Relaxed surfaces of CoSbS (Pca21)

Miller indices refer to the conventional cell with roughly a = 5.8 Å, b = 5.8 Å, c = 5.8 Å. A slab's termination, or an adsorbate's site, needn't be the most stable one. Unless it was free, the lattice is the bulk crystal's, which may come from another functional.

A (010) slab (8 Co, 8 S and 8 Sb atoms), relaxed in r2SCAN+rVV10:
24
Lattice="5.8229 0 0 0 5.8242 0 0 0 24.4901" pbc="T T F"
S 0.822 0.919 7.264
S 2.09 3.831 7.264
Co 2.728 0 7.899
Co 0.184 2.912 7.899
Sb 3.637 2.249 8.468
Sb 5.098 5.161 8.468
Sb 0.72 2.162 10.147
Sb 2.191 5.074 10.147
Co 3.019 2.868 10.922
Co 5.715 5.781 10.922
S 3.632 0.712 11.534
S 5.102 3.625 11.534
S 0.721 0.712 12.956
S 2.19 3.625 12.956
Co 0.108 2.868 13.568
Co 2.804 5.781 13.568
Sb 3.631 2.162 14.343
Sb 5.103 5.074 14.343
Sb 0.725 2.249 16.022
Sb 2.186 5.161 16.022
Co 5.639 0 16.591
Co 3.095 2.912 16.591
S 3.733 0.919 17.226
S 5.001 3.831 17.226

A (010) slab with CO added as an adsorbate (1 C, 16 Co, 1 O, 16 S and 16 Sb atoms), relaxed in r2SCAN+rVV10 with the first 24 atoms held:
50
Lattice="5.8229 5.8242 0 -5.8229 5.8242 0 0 0 24.4901" pbc="T T F"
S 0.822 0.919 6.014
S -3.733 3.831 6.014
S 2.09 3.831 6.014
S 0.822 6.743 6.014
Co 0.184 2.912 6.649
Co -3.095 5.824 6.649
Co 2.728 5.824 6.649
Co 0.184 8.736 6.649
Sb -2.186 2.249 7.218
Sb -0.725 5.161 7.218
Sb 5.098 5.161 7.218
Sb -2.186 8.073 7.218
Sb 0.72 2.162 8.897
Sb -3.631 5.074 8.897
Sb 2.191 5.074 8.897
Sb 0.72 7.986 8.897
Co -2.804 2.868 9.672
Co -0.108 5.781 9.672
Co 5.715 5.781 9.672
Co -2.804 8.693 9.672
S -0.721 3.625 10.284
S -2.19 6.537 10.284
S 3.632 6.537 10.284
S -0.721 9.449 10.284
S 2.198 3.622 11.707
S -5.096 6.542 11.707
S 0.72 6.54 11.701
S 2.184 9.459 11.71
Co 0.111 2.875 12.313
Co -3.009 5.797 12.324
Co 2.81 5.778 12.307
Co 0.096 8.691 12.317
Sb -0.727 5.082 13.077
Sb 3.628 7.99 13.076
Sb -0.716 10.899 13.087
Sb -2.202 8.011 13.155
Sb 2.178 5.18 14.742
Sb 0.69 2.237 14.772
Sb -3.626 5.161 14.779
Sb 0.719 8.067 14.753
Co -2.738 2.894 15.331
Co -0.186 5.813 15.326
Co 5.641 5.809 15.344
Co -2.813 8.761 15.532
S -0.837 3.813 15.972
S 3.723 6.72 15.973
S -0.76 9.644 16.004
S -2.076 6.67 16.057
C 2.391 3.249 17.143
O 2.009 3.444 18.202

A (010) slab (16 Co, 16 S and 16 Sb atoms), relaxed in HSE06+D4 with the first 24 atoms held:
48
Lattice="5.8229 5.8242 0 -5.8229 5.8242 0 0 0 24.4901" pbc="T T F"
S 0.822 0.919 6.014
S -3.733 3.831 6.014
S 2.09 3.831 6.014
S 0.822 6.743 6.014
Co 0.184 2.912 6.649
Co -3.095 5.824 6.649
Co 2.728 5.824 6.649
Co 0.184 8.736 6.649
Sb -2.186 2.249 7.218
Sb -0.725 5.161 7.218
Sb 5.098 5.161 7.218
Sb -2.186 8.073 7.218
Sb 0.72 2.162 8.897
Sb -3.631 5.074 8.897
Sb 2.191 5.074 8.897
Sb 0.72 7.986 8.897
Co -2.804 2.868 9.672
Co -0.108 5.781 9.672
Co 5.715 5.781 9.672
Co -2.804 8.693 9.672
S -0.721 3.625 10.284
S -2.19 6.537 10.284
S 3.632 6.537 10.284
S -0.721 9.449 10.284
S 2.195 3.621 11.688
S -5.106 6.533 11.688
S 0.717 6.533 11.688
S 2.195 9.445 11.688
Co 0.102 2.875 12.292
Co -3.014 5.787 12.292
Co 2.809 5.787 12.292
Co 0.102 8.699 12.292
Sb -0.717 5.085 13.06
Sb -2.195 7.997 13.06
Sb 3.628 7.997 13.06
Sb -0.717 10.909 13.06
Sb 0.719 2.268 14.706
Sb -3.63 5.18 14.706
Sb 2.193 5.18 14.706
Sb 0.719 8.092 14.706
Co -2.745 2.928 15.301
Co -0.166 5.84 15.301
Co 5.656 5.84 15.301
Co -2.745 8.752 15.301
S -0.805 3.823 15.909
S -2.106 6.735 15.909
S 3.717 6.735 15.909
S -0.805 9.647 15.909

A (010) slab with CO added as an adsorbate (1 C, 16 Co, 1 O, 16 S and 16 Sb atoms), relaxed in HSE06+D4 with the first 24 atoms held:
50
Lattice="5.8229 5.8242 0 -5.8229 5.8242 0 0 0 24.4901" pbc="T T F"
S 0.822 0.919 6.014
S -3.733 3.831 6.014
S 2.09 3.831 6.014
S 0.822 6.743 6.014
Co 0.184 2.912 6.649
Co -3.095 5.824 6.649
Co 2.728 5.824 6.649
Co 0.184 8.736 6.649
Sb -2.186 2.249 7.218
Sb -0.725 5.161 7.218
Sb 5.098 5.161 7.218
Sb -2.186 8.073 7.218
Sb 0.72 2.162 8.897
Sb -3.631 5.074 8.897
Sb 2.191 5.074 8.897
Sb 0.72 7.986 8.897
Co -2.804 2.868 9.672
Co -0.108 5.781 9.672
Co 5.715 5.781 9.672
Co -2.804 8.693 9.672
S -0.721 3.625 10.284
S -2.19 6.537 10.284
S 3.632 6.537 10.284
S -0.721 9.449 10.284
S 2.197 3.618 11.68
S -5.1 6.536 11.686
S 0.718 6.532 11.68
S 2.192 9.45 11.686
Co 0.107 2.878 12.281
Co -3.004 5.796 12.288
Co 2.813 5.779 12.274
Co 0.095 8.691 12.28
Sb -0.724 5.086 13.038
Sb 3.626 7.993 13.037
Sb -0.713 10.901 13.044
Sb -2.203 8.016 13.099
Sb 0.695 2.252 14.695
Sb -3.624 5.17 14.695
Sb 2.187 5.179 14.668
Sb 0.712 8.076 14.674
Co -2.755 2.904 15.28
Co -0.17 5.823 15.278
Co 5.66 5.821 15.288
Co -2.812 8.763 15.438
S -0.822 3.803 15.886
S 3.71 6.708 15.886
S -0.76 9.634 15.906
S -2.099 6.666 15.958
C 2.412 3.244 17.068
O 2.055 3.427 18.127
